Relaxed crystal structures

Cu5AlO3S (P4mm), relaxed in r2SCAN+rVV10:
{"group": "P4mm", "cell": {"a": 3.657, "c": 8.569}, "sites": [["Cu", "1a", 0, 0, 0], ["Cu", "2c", 0.5, 0, 0.2247], ["Cu", "2c", 0.5, 0, 0.7671], ["Al", "1b", 0.5, 0.5, 0.511], ["O", "1b", 0.5, 0.5, 0.291], ["O", "2c", 0.5, 0, 0.5444], ["S", "1b", 0.5, 0.5, 0.9412]]}

Cu5AlO3S (P-3m1), relaxed in r2SCAN+rVV10:
{"group": "P-3m1", "cell": {"a": 5.635, "c": 18.229}, "sites": [["Al", "1a", 0, 0, 0], ["Al", "3e", 0.5, 0, 0], ["O", "2d", "1/3", "2/3", 0.0531], ["O", "6i", 0.8344, 0.1656, 0.0532], ["Cu", "2d", "1/3", "2/3", 0.1549], ["Cu", "6i", 0.839, 0.161, 0.1582], ["S", "2d", "2/3", "1/3", 0.2346], ["O", "2d", "1/3", "2/3", 0.2549], ["Cu", "2d", "2/3", "1/3", 0.3508], ["Cu", "6i", 0.1709, 0.8291, 0.3089], ["S", "2c", 0, 0, 0.3809], ["O", "2d", "2/3", "1/3", 0.4535], ["Cu", "1b", 0, 0, 0.5], ["Cu", "3f", 0.5, 0, 0.5]]}

Cu5AlO3S (P-3m1), relaxed in r2SCAN+rVV10:
{"group": "P-3m1", "cell": {"a": 5.662, "c": 36.346}, "sites": [["Cu", "1a", 0, 0, 0], ["Cu", "3e", 0.5, 0, 0], ["O", "2c", 0, 0, 0.0513], ["O", "6i", 0.5009, 0.4991, 0.051], ["Al", "2d", "1/3", "2/3", 0.0772], ["Al", "6i", 0.8334, 0.1666, 0.0778], ["O", "2d", "2/3", "1/3", 0.1047], ["O", "6i", 0.1686, 0.8314, 0.104], ["Cu", "2d", "2/3", "1/3", 0.1559], ["Cu", "6i", 0.1733, 0.8267, 0.1566], ["S", "2c", 0, 0, 0.1942], ["O", "2d", "2/3", "1/3", 0.2063], ["Cu", "6i", 0.5055, 0.4945, 0.2338], ["Cu", "2c", 0, 0, 0.252], ["S", "2d", "1/3", "2/3", 0.2695], ["O", "2c", 0, 0, 0.3028], ["Cu", "2d", "1/3", "2/3", 0.3285], ["Cu", "6i", 0.8441, 0.1559, 0.3316], ["S", "2d", "2/3", "1/3", 0.3642], ["O", "2d", "1/3", "2/3", 0.3801], ["Cu", "6i", 0.1769, 0.8231, 0.4088], ["Cu", "2d", "2/3", "1/3", 0.4238], ["S", "2c", 0, 0, 0.4413], ["O", "2d", "2/3", "1/3", 0.4761], ["Cu", "1b", 0, 0, 0.5], ["Cu", "3f", 0.5, 0, 0.5]]}

Cu5AlO3S (P-1), relaxed in r2SCAN+rVV10:
{"group": "P-1", "cell": {"a": 5.708, "b": 4.827, "c": 35.324, "alpha": 88.36, "beta": 87.87, "gamma": 90.26}, "sites": [["Cu", "1a", 0, 0, 0], ["Cu", "1d", 0.5, 0, 0], ["Cu", "2i", 0.2501, 0.4993, -0.0002], ["O", "2i", 0.9867, 0.9897, 0.0525], ["O", "2i", 0.4897, 0.9879, 0.0526], ["O", "2i", 0.2379, 0.4872, 0.0525], ["O", "2i", 0.7377, 0.488, 0.0529], ["Al", "2i", 0.9808, 0.3161, 0.0802], ["Al", "2i", 0.4829, 0.3148, 0.0804], ["Al", "2i", 0.2315, 0.8157, 0.0793], ["Al", "2i", 0.7316, 0.8176, 0.0803], ["O", "2i", 0.9757, 0.648, 0.1072], ["O", "2i", 0.4731, 0.6421, 0.1074], ["O", "2i", 0.2275, 0.1409, 0.107], ["O", "2i", 0.7256, 0.1442, 0.1086], ["Cu", "2i", 0.1901, 0.1372, 0.16], ["Cu", "2i", 0.7213, 0.1166, 0.1645], ["Cu", "2i", 0.4594, 0.6666, 0.1602], ["Cu", "2i", 0.9674, 0.6333, 0.1608], ["S", "2i", -0.0093, 0.3236, 0.206], ["S", "2i", 0.5352, 0.8479, 0.2129], ["Cu", "2i", 0.3906, 0.3366, 0.217], ["Cu", "2i", 0.3112, 0.4607, 0.289], ["Cu", "2i", 0.9683, 0.183, 0.2668], ["Cu", "2i", 0.7047, 0.5856, 0.2574], ["Cu", "2i", 0.3657, 0.9633, 0.2707], ["S", "2i", 0.6197, 0.2182, 0.3029], ["S", "2i", 0.0234, 0.7554, 0.2913], ["Cu", "2i", 0.5557, 0.5036, 0.3477], ["Cu", "2i", 0.0361, 0.5773, 0.3477], ["O", "2i", 0.5262, 0.7843, 0.383], ["O", "2i", 0.0313, 0.2741, 0.3829], ["Cu", "2i", 0.2734, 0.022, 0.3831], ["Cu", "2i", 0.7828, 0.0239, 0.3826], ["Cu", "2i", 0.0194, 0.5161, 0.4225], ["Cu", "2i", 0.518, 0.5252, 0.4226], ["O", "2i", 0.51, 0.255, 0.4608], ["O", "2i", 0.008, 0.7657, 0.4613], ["Cu", "2i", 0.2592, 0.0101, 0.4611], ["Cu", "2i", 0.759, 0.0104, 0.4609], ["Cu", "1g", 0, 0.5, 0.5], ["Cu", "1h", 0.5, 0.5, 0.5]]}

Cu5AlO3S (P1), relaxed in r2SCAN+rVV10:
{"group": "P1", "cell": {"a": 5.61, "b": 4.994, "c": 32.84, "alpha": 88.66, "beta": 92.9, "gamma": 89.98}, "sites": [["S", "1a", 0.5, 0.667, 0.019], ["O", "1a", 0.5042, 0.9483, 0.0335], ["O", "1a", 0.2869, 0.5259, 0.0343], ["O", "1a", 0.7223, 0.5259, 0.0343], ["O", "1a", 0.4866, 0.6705, 0.9747], ["S", "1a", -0.0097, 0.0546, 0.9865], ["O", "1a", -0.014, 0.7734, 0.9718], ["O", "1a", 0.2034, 0.1959, 0.971], ["O", "1a", 0.7681, 0.1959, 0.971], ["O", "1a", 0.0033, 0.0506, 0.0306], ["Cu", "1a", 0.0212, 0.0134, 0.0875], ["Cu", "1a", 0.5228, 0.9927, 0.0894], ["Cu", "1a", 0.2708, 0.4963, 0.0901], ["Cu", "1a", 0.7715, 0.4982, 0.09], ["O", "1a", 0.0387, -0.0069, 0.1447], ["O", "1a", 0.54, -0.0071, 0.1459], ["O", "1a", 0.2866, 0.4884, 0.1461], ["O", "1a", 0.7893, 0.4907, 0.146], ["Al", "1a", 0.0483, 0.3194, 0.1757], ["Al", "1a", 0.5483, 0.3196, 0.1757], ["Al", "1a", 0.2963, 0.8209, 0.1748], ["Al", "1a", 0.7968, 0.8214, 0.1751], ["O", "1a", 0.0537, 0.6546, 0.204], ["O", "1a", 0.553, 0.646, 0.2043], ["O", "1a", 0.3086, 0.1441, 0.205], ["O", "1a", 0.8094, 0.1523, 0.2049], ["Cu", "1a", 0.3792, 0.0776, 0.2641], ["Cu", "1a", 0.8773, 0.1897, 0.2637], ["Cu", "1a", 0.4854, 0.5802, 0.2614], ["Cu", "1a", 1.0084, 0.6913, 0.2613], ["S", "1a", 0.1977, 0.3841, 0.3014], ["S", "1a", 0.7113, 0.8583, 0.3004], ["Cu", "1a", 0.2682, 0.5133, 0.3675], ["Cu", "1a", 0.9005, 0.2219, 0.3432], ["Cu", "1a", 0.8363, 0.7277, 0.3674], ["Cu", "1a", 0.4506, 0.0214, 0.3438], ["S", "1a", 0.6378, 0.3692, 0.3878], ["S", "1a", 0.1733, 0.9237, 0.3897], ["Cu", "1a", 0.2231, 0.133, 0.4503], ["Cu", "1a", 0.7359, 0.1176, 0.4435], ["Cu", "1a", 0.2208, 0.6299, 0.4476], ["Cu", "1a", 0.7367, 0.6261, 0.443], ["Cu", "1a", -0.0274, 0.3706, 0.4968], ["Cu", "1a", 0.5086, 0.3712, 0.4954], ["Cu", "1a", -0.0366, 0.8674, 0.4974], ["Cu", "1a", 0.5146, 0.8673, 0.4947], ["Cu", "1a", 0.2576, 0.1104, 0.5407], ["Cu", "1a", 0.7468, 0.1129, 0.5495], ["Cu", "1a", 0.2575, 0.6144, 0.5411], ["Cu", "1a", 0.7473, 0.6093, 0.5499], ["Cu", "1a", 0.0386, 0.3543, 0.5935], ["Cu", "1a", 0.4886, 0.3541, 0.5948], ["Cu", "1a", 0.0383, 0.8545, 0.5932], ["Cu", "1a", 0.4906, 0.8545, 0.5952], ["Cu", "1a", 0.2688, 0.0911, 0.6489], ["Cu", "1a", 0.7781, 0.1018, 0.6409], ["Cu", "1a", 0.2785, 0.5932, 0.6489], ["Cu", "1a", 0.7806, 0.598, 0.6409], ["S", "1a", 0.5471, 0.3324, 0.6891], ["S", "1a", 0.0186, 0.8351, 0.6894], ["Cu", "1a", 0.6555, 0.5559, 0.7434], ["Cu", "1a", 0.1606, 0.6098, 0.7432], ["Cu", "1a", 0.9259, 0.0458, 0.7438], ["Cu", "1a", 0.4369, 0.1069, 0.7432], ["O", "1a", -0.0651, 0.076, 0.801], ["O", "1a", 0.4345, 0.0694, 0.8007], ["O", "1a", 0.1886, 0.5717, 0.8007], ["O", "1a", 0.6865, 0.5775, 0.8009], ["Al", "1a", -0.0549, 0.4031, 0.83], ["Al", "1a", 0.4451, 0.4035, 0.8303], ["Al", "1a", 0.1954, 0.9021, 0.8306], ["Al", "1a", 0.6939, 0.9025, 0.8306], ["O", "1a", -0.046, 0.7298, 0.8594], ["O", "1a", 0.4537, 0.7315, 0.8605], ["O", "1a", 0.2046, 0.2323, 0.8592], ["O", "1a", 0.7019, 0.2329, 0.8591], ["Cu", "1a", 0.4706, 0.7116, 0.9182], ["Cu", "1a", -0.0296, 0.7289, 0.916], ["Cu", "1a", 0.2203, 0.2246, 0.9155], ["Cu", "1a", 0.719, 0.2251, 0.9154]]}

Cu5AlO3S (P-1), relaxed in r2SCAN+rVV10:
{"group": "P-1", "cell": {"a": 5.743, "b": 4.864, "c": 34.121, "alpha": 89.37, "beta": 88.97, "gamma": 90.36}, "sites": [["Cu", "1a", 0, 0, 0], ["Cu", "1d", 0.5, 0, 0], ["Cu", "2i", 0.2501, 0.5007, -0.0001], ["O", "2i", -0.0056, 0.9959, 0.0543], ["O", "2i", 0.4939, 0.9944, 0.0545], ["O", "2i", 0.2444, 0.4958, 0.0543], ["O", "2i", 0.7444, 0.4945, 0.0545], ["Al", "2i", -0.0085, 0.3272, 0.0826], ["Al", "2i", 0.4907, 0.3257, 0.0827], ["Al", "2i", 0.2411, 0.8272, 0.0826], ["Al", "2i", 0.7417, 0.8256, 0.0826], ["O", "2i", -0.0108, 0.6607, 0.1109], ["O", "2i", 0.4891, 0.6548, 0.111], ["O", "2i", 0.2374, 0.1607, 0.111], ["O", "2i", 0.7373, 0.1544, 0.1108], ["Cu", "2i", 0.2281, 0.1483, 0.1671], ["Cu", "2i", 0.7595, 0.1528, 0.1658], ["Cu", "2i", 0.4568, 0.6677, 0.1662], ["Cu", "2i", -0.006, 0.6611, 0.1671], ["S", "2i", 0.9025, 0.3727, 0.2151], ["S", "2i", 0.3141, 0.8815, 0.2175], ["Cu", "2i", 0.5184, 0.2721, 0.2249], ["Cu", "2i", 0.6928, 0.7576, 0.2254], ["Cu", "2i", -0.0226, 0.2288, 0.2774], ["Cu", "2i", 0.2282, 0.8318, 0.2872], ["S", "2i", 0.3408, 0.3792, 0.2868], ["S", "2i", 0.8177, 0.8161, 0.2916], ["Cu", "2i", 0.5824, 0.1175, 0.318], ["Cu", "2i", 0.4497, 0.5872, 0.34], ["Cu", "2i", 0.9228, 0.5297, 0.3373], ["O", "2i", 0.5021, 0.7922, 0.3863], ["O", "2i", 1.0062, 0.2729, 0.3767], ["Cu", "2i", 0.2647, 0.0445, 0.3789], ["Cu", "2i", 0.7587, 0.029, 0.3834], ["Cu", "2i", 0.5021, 0.5059, 0.4221], ["Cu", "2i", 1.0066, 0.5122, 0.4182], ["O", "2i", 0.5057, 0.2378, 0.461], ["O", "2i", 1.004, 0.7557, 0.4594], ["Cu", "2i", 0.2526, 0.0003, 0.4601], ["Cu", "2i", 0.7569, -0.0006, 0.461], ["Cu", "1g", 0, 0.5, 0.5], ["Cu", "1h", 0.5, 0.5, 0.5]]}

Cu5AlO3S (P1), relaxed in r2SCAN+rVV10:
{"group": "P1", "cell": {"a": 5.722, "b": 4.856, "c": 34.757, "alpha": 91.2, "beta": 87.91, "gamma": 90.32}, "sites": [["Cu", "1a", 0, 0, 0], ["Cu", "1a", 0.4999, 0.0002, 0.0002], ["Cu", "1a", 0.2497, 0.5007, 0], ["Cu", "1a", 0.7496, 0.4995, 0.0002], ["O", "1a", 0.9882, 0.0079, 0.0533], ["O", "1a", 0.488, 0.0069, 0.0536], ["O", "1a", 0.2385, 0.5081, 0.0534], ["O", "1a", 0.7377, 0.5067, 0.0536], ["Al", "1a", 0.9821, 0.3454, 0.0811], ["Al", "1a", 0.4817, 0.3446, 0.0815], ["Al", "1a", 0.232, 0.8456, 0.0813], ["Al", "1a", 0.732, 0.8446, 0.0814], ["O", "1a", 0.9765, 0.6856, 0.1089], ["O", "1a", 0.4765, 0.6798, 0.1093], ["O", "1a", 0.2248, 0.1856, 0.109], ["O", "1a", 0.7257, 0.1797, 0.1092], ["Cu", "1a", 0.2115, 0.1821, 0.1641], ["Cu", "1a", 0.7443, 0.2001, 0.1636], ["Cu", "1a", 0.4352, 0.7004, 0.1638], ["Cu", "1a", 0.9566, 0.672, 0.1634], ["S", "1a", 0.8762, 0.4325, 0.2148], ["S", "1a", 0.2862, 0.9291, 0.2137], ["Cu", "1a", 0.4957, 0.3169, 0.2211], ["Cu", "1a", 0.6727, 0.8295, 0.2228], ["Cu", "1a", 0.0563, 0.7354, 0.2655], ["Cu", "1a", 0.0507, 0.1872, 0.3108], ["S", "1a", 0.3266, 0.4212, 0.2813], ["S", "1a", 0.7375, 0.9449, 0.2932], ["Cu", "1a", 0.3662, 0.7998, 0.3188], ["Cu", "1a", 0.6377, 0.3697, 0.3185], ["Cu", "1a", 0.9515, 0.7034, 0.3398], ["Cu", "1a", 0.3076, 0.4292, 0.3689], ["S", "1a", 0.303, 0.9531, 0.3799], ["S", "1a", 0.7085, 0.4657, 0.3816], ["Cu", "1a", 0.9622, 0.1469, 0.3889], ["Cu", "1a", 0.1113, 0.727, 0.4241], ["Cu", "1a", 0.6488, 0.8031, 0.4215], ["O", "1a", 0.0824, 0.4908, 0.4662], ["O", "1a", 0.5801, 1.013, 0.4665], ["Cu", "1a", 0.8415, 0.2358, 0.4664], ["Cu", "1a", 0.3334, 0.256, 0.4676], ["Cu", "1a", 0.0724, 0.7558, 0.5051], ["Cu", "1a", 0.5722, 0.7553, 0.5047], ["O", "1a", 0.0653, 0.0173, 0.5446], ["O", "1a", 0.5678, 0.5029, 0.5438], ["Cu", "1a", 0.817, 0.2613, 0.5446], ["Cu", "1a", 0.3163, 0.2602, 0.5447], ["Cu", "1a", 0.0571, 0.7635, 0.5835], ["Cu", "1a", 0.5567, 0.7638, 0.5834], ["O", "1a", 0.0499, 0.5125, 0.6229], ["O", "1a", 0.5471, 0.0266, 0.6227], ["Cu", "1a", 0.7971, 0.2713, 0.6225], ["Cu", "1a", 0.3004, 0.2725, 0.6227], ["Cu", "1a", 0.0353, 0.7826, 0.6613], ["Cu", "1a", 0.5348, 0.7806, 0.6627], ["O", "1a", 0.0262, 0.0643, 0.6978], ["O", "1a", 0.528, 0.541, 0.7032], ["Cu", "1a", 0.782, 0.3113, 0.6992], ["Cu", "1a", 0.2895, 0.2819, 0.702], ["Cu", "1a", 0.0541, 0.8588, 0.7422], ["Cu", "1a", 0.5284, 0.8212, 0.7418], ["S", "1a", 0.1365, 0.5869, 0.7872], ["S", "1a", 0.7063, 0.0656, 0.7853], ["Cu", "1a", 0.348, 0.2229, 0.7765], ["Cu", "1a", 0.773, 0.8178, 0.8361], ["Cu", "1a", 0.2766, 0.8027, 0.8364], ["Cu", "1a", 0.5572, 0.2762, 0.8374], ["Cu", "1a", 0.0203, 0.3433, 0.8365], ["O", "1a", 0.0221, 0.3148, 0.8908], ["O", "1a", 0.5227, 0.3202, 0.8911], ["O", "1a", 0.7745, 0.8145, 0.891], ["O", "1a", 0.2759, 0.8205, 0.8909], ["Al", "1a", 0.0177, 0.6548, 0.9188], ["Al", "1a", 0.518, 0.6559, 0.9189], ["Al", "1a", 0.7676, 0.1543, 0.919], ["Al", "1a", 0.2673, 0.1553, 0.9188], ["O", "1a", 0.0117, 0.9923, 0.9465], ["O", "1a", 0.5118, 0.9934, 0.9466], ["O", "1a", 0.7616, 0.4922, 0.9467], ["O", "1a", 0.2609, 0.4931, 0.9464]]}

Cu5AlO3S (Pca21), relaxed in r2SCAN+rVV10:
{"group": "Pca2_1", "cell": {"a": 5.771, "b": 32.727, "c": 4.931}, "sites": [["Cu", "4a", 0.056, 0.069, 0], ["Cu", "4a", 0.0653, 0.4966, 0.3135], ["Cu", "4a", 0.0881, 0.6816, 0.3548], ["Cu", "4a", 0.1169, 0.1462, 0.6821], ["Cu", "4a", 0.1306, 0.319, 0.3402], ["Cu", "4a", 0.1483, 0.9161, 0.9943], ["Cu", "4a", 0.1556, 0.8568, 0.6668], ["Cu", "4a", 0.1711, 0.6211, 0.9544], ["Cu", "4a", 0.1799, 0.437, 0.9432], ["Cu", "4a", 0.2257, -0.0005, 0.2899], ["Al", "4a", 0.1242, 0.2315, 0.014], ["Al", "4a", 0.126, 0.7683, 0.0105], ["O", "4a", 0.0219, 0.9652, 0.7912], ["O", "4a", 0.1242, 0.7977, 0.6778], ["O", "4a", 0.1241, 0.2024, 0.6802], ["O", "4a", 0.1253, 0.7389, 0.3417], ["O", "4a", 0.126, 0.2607, 0.3492], ["O", "4a", 0.144, 0.0915, 0.6766], ["S", "4a", 0.0462, 0.3713, 0.0803], ["S", "4a", 0.0478, 0.5541, 0.0823]]}
